Relaxed surfaces of PbSn2PoTe2 (Pnma)

Miller indices refer to the conventional cell with roughly a = 12.5 Å, b = 13.3 Å, c = 4.8 Å. A slab's termination, or an adsorbate's site, needn't be the most stable one. Unless it was free, the lattice is the bulk crystal's, which may come from another functional.

A (100) slab (4 Pb, 4 Po, 8 Sn and 8 Te atoms), relaxed in r2SCAN+rVV10:
24
Lattice="4.7281 0 0 0 13.6356 0 0 0 23.8932" pbc="T T F"
Po 2.464 10.227 7.151
Sn 0.372 7.936 7.329
Sn 0.372 12.517 7.329
Te 2.454 1.11 7.359
Pb 0.337 3.409 7.363
Te 2.454 5.708 7.359
Te 0.092 7.927 10.216
Pb 2.704 10.227 10.238
Te 0.092 12.527 10.216
Sn 2.74 1.088 10.262
Sn 2.74 5.73 10.262
Po 0.079 3.409 10.405
Po 4.649 10.227 13.488
Sn 1.988 7.906 13.631
Sn 1.988 12.548 13.631
Te 4.636 1.109 13.677
Pb 2.024 3.409 13.656
Te 4.636 5.709 13.677
Te 2.274 7.928 16.535
Pb 4.391 10.227 16.531
Te 2.274 12.526 16.535
Sn 4.356 1.119 16.564
Sn 4.356 5.699 16.564
Po 2.264 3.409 16.742

A (001) slab (12 Pb, 12 Po, 24 Sn and 24 Te atoms), relaxed in r2SCAN+rVV10:
72
Lattice="12.4692 0 0 0 13.6356 0 0 0 30.2298" pbc="T T F"
Sn 0.766 1.053 7.676
Sn 0.766 5.765 7.676
Pb 0.851 10.227 7.658
Te 10.653 1.093 8.994
Te 10.653 5.725 8.994
Po 10.54 10.227 8.96
Po 1.863 3.409 9.259
Te 1.892 7.935 9.354
Te 1.892 12.518 9.354
Sn 4.893 7.892 9.669
Sn 4.893 12.562 9.669
Pb 5.058 3.409 9.752
Sn 10.971 7.924 10.937
Sn 10.971 12.53 10.937
Pb 11.168 3.409 10.961
Po 8.055 3.409 11.409
Te 8.07 7.892 11.362
Te 8.07 12.561 11.362
Te 4.504 1.097 11.641
Te 4.504 5.721 11.641
Po 4.595 10.227 11.585
Sn 1.533 1.08 12.029
Sn 1.533 5.738 12.029
Pb 1.402 10.227 12.02
Pb 7.723 10.227 13.348
Sn 7.834 1.076 13.387
Sn 7.834 5.742 13.387
Te 10.751 1.104 13.79
Te 10.751 5.714 13.79
Po 10.838 10.227 13.832
Po 1.777 3.409 13.999
Te 1.865 7.923 14.018
Te 1.865 12.53 14.018
Pb 4.897 3.409 14.446
Sn 4.775 7.89 14.438
Sn 4.775 12.563 14.438
Pb 11.131 3.409 15.784
Sn 11.01 7.89 15.792
Sn 11.01 12.563 15.792
Po 8.012 3.409 16.231
Te 8.1 7.923 16.212
Te 8.1 12.53 16.212
Te 4.516 1.104 16.439
Te 4.516 5.714 16.439
Po 4.604 10.227 16.398
Sn 1.599 1.076 16.843
Sn 1.599 5.742 16.843
Pb 1.489 10.227 16.882
Sn 7.768 1.08 18.201
Sn 7.768 5.738 18.201
Pb 7.637 10.227 18.21
Te 10.739 1.097 18.589
Te 10.739 5.721 18.589
Po 10.83 10.227 18.645
Po 1.821 3.409 18.821
Te 1.835 7.892 18.867
Te 1.835 12.561 18.867
Pb 4.933 3.409 19.269
Sn 4.737 7.924 19.293
Sn 4.737 12.53 19.293
Pb 11.292 3.409 20.478
Sn 11.128 7.892 20.561
Sn 11.128 12.562 20.561
Te 8.126 7.935 20.876
Te 8.126 12.518 20.876
Po 8.098 3.409 20.971
Te 4.418 1.093 21.235
Te 4.418 5.725 21.235
Po 4.305 10.227 21.27
Sn 7.001 1.053 22.554
Sn 7.001 5.765 22.554
Pb 7.086 10.227 22.572

A (310) slab (12 Pb, 12 Po, 24 Sn and 24 Te atoms), relaxed in r2SCAN+rVV10:
72
Lattice="4.7281 0 0 0 42.7651 0 0 0 29.4453" pbc="T T F"
Pb 0.11 33.189 7.439
Te 2.437 31.266 7.956
Sn 2.24 9.577 8.108
Te 4.631 7.748 8.671
Sn 0.27 28.972 8.726
Po 2.493 26.855 9.096
Pb 2.099 5.367 9.418
Te 4.593 3.293 9.976
Sn 0.378 24.667 10.023
Po 0.102 34.426 10.151
Sn 1.973 1.117 10.697
Te 2.274 10.737 10.669
Te 2.519 22.616 10.654
Sn 2.608 32.363 10.737
Po 4.551 41.702 11.171
Sn 4.451 8.873 11.448
Pb 0.39 20.394 11.355
Te 0.103 30.031 11.369
Te 2.536 18.221 11.995
Pb 2.665 27.891 12.039
Sn 1.917 39.556 12.046
Po 2.279 6.487 12.203
Sn 0.449 16.097 12.671
Te 0.109 25.629 12.718
Sn 4.354 4.239 12.752
Te 4.54 37.482 12.774
Po 2.562 13.863 13.147
Pb 1.949 35.294 13.334
Te 2.232 2.103 13.389
Sn 2.769 23.512 13.43
Sn 0.471 11.712 13.888
Te 4.558 33.059 14.032
Pb 4.344 42.648 14.13
Po 0.141 21.348 14.235
Te 2.521 9.579 14.67
Sn 1.931 30.985 14.66
Sn 2.798 19.052 14.785
Te 2.207 40.457 14.775
Po 4.587 28.688 15.21
Pb 0.384 7.388 15.315
Te 0.17 16.978 15.414
Sn 4.257 38.325 15.558
Sn 1.959 26.525 16.015
Te 2.496 5.168 16.056
Pb 2.779 14.742 16.111
Po 2.166 36.173 16.298
Sn 0.374 3.032 16.694
Te 0.188 12.555 16.671
Te 4.619 24.408 16.727
Sn 4.279 33.94 16.775
Po 2.45 0.784 17.242
Sn 2.811 10.48 17.4
Pb 2.063 22.146 17.407
Te 2.192 31.815 17.45
Sn 0.277 41.164 17.997
Te 4.625 20.005 18.077
Pb 4.338 29.643 18.09
Po 0.177 8.335 18.274
Sn 2.755 6.154 18.749
Sn 2.12 17.673 18.708
Te 2.209 27.421 18.791
Te 2.454 39.299 18.777
Po 4.626 15.611 19.294
Sn 4.35 25.369 19.422
Te 0.135 3.978 19.47
Pb 2.629 1.904 20.028
Po 2.236 23.182 20.349
Sn 4.458 21.064 20.719
Te 0.097 42.289 20.774
Sn 2.488 40.459 21.337
Te 2.291 18.77 21.489
Pb 4.618 16.847 22.006

A (101) slab (12 Pb, 12 Po, 24 Sn and 24 Te atoms), relaxed in r2SCAN+rVV10:
72
Lattice="13.6356 0 0 0 13.3356 0 0 0 28.0545" pbc="T T F"
Sn 7.865 9.21 7.935
Sn 12.588 9.21 7.935
Pb 3.409 9.347 7.876
Pb 10.227 0.981 8.393
Sn 1.046 1.144 8.366
Sn 5.772 1.144 8.366
Te 1.106 4.112 8.744
Te 5.712 4.112 8.744
Po 10.227 4.166 8.651
Po 10.227 10.805 9.007
Te 1.083 10.922 8.983
Te 5.735 10.922 8.983
Po 3.409 0.847 10.255
Po 3.409 7.377 10.276
Te 7.911 7.376 10.272
Te 12.542 7.376 10.272
Te 7.935 0.882 10.375
Te 12.519 0.882 10.375
Sn 7.925 4.347 10.64
Sn 12.528 4.347 10.64
Pb 3.409 4.185 10.785
Sn 7.846 11.526 11.638
Sn 12.607 11.526 11.638
Pb 3.409 11.333 11.673
Pb 10.227 8.602 11.932
Sn 1.093 8.445 11.992
Sn 5.725 8.445 11.992
Sn 1.101 2.088 12.806
Sn 5.716 2.088 12.806
Pb 10.227 2.174 12.759
Te 1.093 5.836 13.305
Te 5.725 5.836 13.305
Po 10.227 5.776 13.315
Po 10.227 12.423 13.428
Te 1.13 12.544 13.426
Te 5.688 12.544 13.426
Te 7.947 9.174 14.629
Te 12.506 9.174 14.629
Po 3.409 9.295 14.627
Te 7.91 2.546 14.749
Te 12.543 2.546 14.749
Po 3.409 2.606 14.739
Sn 7.919 6.294 15.249
Sn 12.534 6.294 15.249
Pb 3.409 6.208 15.296
Pb 3.409 13.116 16.122
Sn 7.91 13.272 16.063
Sn 12.543 13.272 16.063
Sn 1.029 10.191 16.417
Sn 5.789 10.191 16.417
Pb 10.227 10.385 16.382
Pb 10.227 4.197 17.27
Sn 1.107 4.035 17.414
Sn 5.711 4.035 17.414
Te 1.117 7.5 17.679
Te 5.701 7.5 17.679
Te 1.093 1.006 17.782
Te 5.724 1.006 17.782
Po 10.227 1.004 17.778
Po 10.227 7.535 17.8
Po 3.409 10.912 19.048
Te 7.901 10.795 19.072
Te 12.553 10.795 19.072
Te 7.924 4.27 19.311
Te 12.529 4.27 19.311
Po 3.409 4.216 19.404
Sn 7.864 7.237 19.689
Sn 12.59 7.237 19.689
Pb 3.409 7.401 19.661
Sn 1.048 12.507 20.12
Sn 5.77 12.507 20.12
Pb 10.227 12.37 20.179
